Relaxed structures: Fr2Rb6Te3Se

In Fr2Rb6Te3Se, every Rb atom was replaced by Na, K or Cs. Each began in the structure of Fr2Rb6Te3Se, and the atoms and the lattice relaxed within its symmetry.

Fr2Na6Te3Se (Fmm2), relaxed in PBEsol:
{"group": "Fmm2", "cell": {"a": 10.839, "b": 11.168, "c": 14.765}, "sites": [["Fr", "8d", 0.1828, 0, 0.7801], ["Na", "8c", 0, 0.1432, 0.1756], ["Na", "8c", 0, 0.2424, 0.481], ["Na", "8d", 0.2422, 0, 0.5208], ["Se", "4a", 0, 0, 0.9848], ["Te", "4a", 0, 0, 0.3717], ["Te", "8b", 0.25, 0.25, 0.1142]]}

Fr2K6Te3Se (Fmm2), relaxed in PBEsol:
{"group": "Fmm2", "cell": {"a": 11.617, "b": 11.659, "c": 16.443}, "sites": [["Fr", "8d", 0.2377, 0, 0.7545], ["K", "8c", 0, 0.2429, 0.9962], ["K", "8c", 0, 0.2479, 0.25], ["K", "8d", 0.2432, 0, 0.9982], ["Se", "4a", 0, 0, 0.8869], ["Te", "4a", 0, 0, 0.3826], ["Te", "8b", 0.25, 0.25, 0.1163]]}

Fr2Cs6Te3Se (Fmm2), relaxed in PBEsol:
{"group": "Fmm2", "cell": {"a": 12.305, "b": 12.309, "c": 17.382}, "sites": [["Cs", "8c", 0, 0.2428, 0.9967], ["Cs", "8c", 0, 0.2443, 0.7527], ["Cs", "8d", 0.2429, 0, 0.9971], ["Fr", "8d", 0.2422, 0, 0.7534], ["Se", "4a", 0, 0, 0.8764], ["Te", "4a", 0, 0, 0.3762], ["Te", "8b", 0.25, 0.25, 0.1238]]}

Fr2K6Te3Se (Fmm2), held on the lattice of Fr2Rb6Te3Se, relaxed in r2SCAN:
{"group": "Fmm2", "cell": {"a": 12.145, "b": 12.148, "c": 17.157}, "sites": [["Fr", "8c", 0, 0.2201, 0.7388], ["K", "8c", 0, 0.242, 0.4966], ["K", "8d", 0.2167, 0, 0.2651], ["K", "8d", 0.2449, 0, 0.508], ["Se", "4a", 0, 0, 0.597], ["Te", "4a", 0, 0, 0.122], ["Te", "8b", 0.25, 0.25, 0.3819]]}

Fr2K6Te3Se (Fmm2), held on the lattice of Fr2Rb6Te3Se, relaxed in PBEsol:
{"group": "Fmm2", "cell": {"a": 11.953, "b": 11.961, "c": 16.89}, "sites": [["Fr", "8d", 0.2281, 0, 0.7579], ["K", "8c", 0, 0.2303, 0.2423], ["K", "8c", 0, 0.2433, 0.9937], ["K", "8d", 0.243, 0, 0.001], ["Se", "4a", 0, 0, 0.8943], ["Te", "4a", 0, 0, 0.3794], ["Te", "8b", 0.25, 0.25, 0.1182]]}
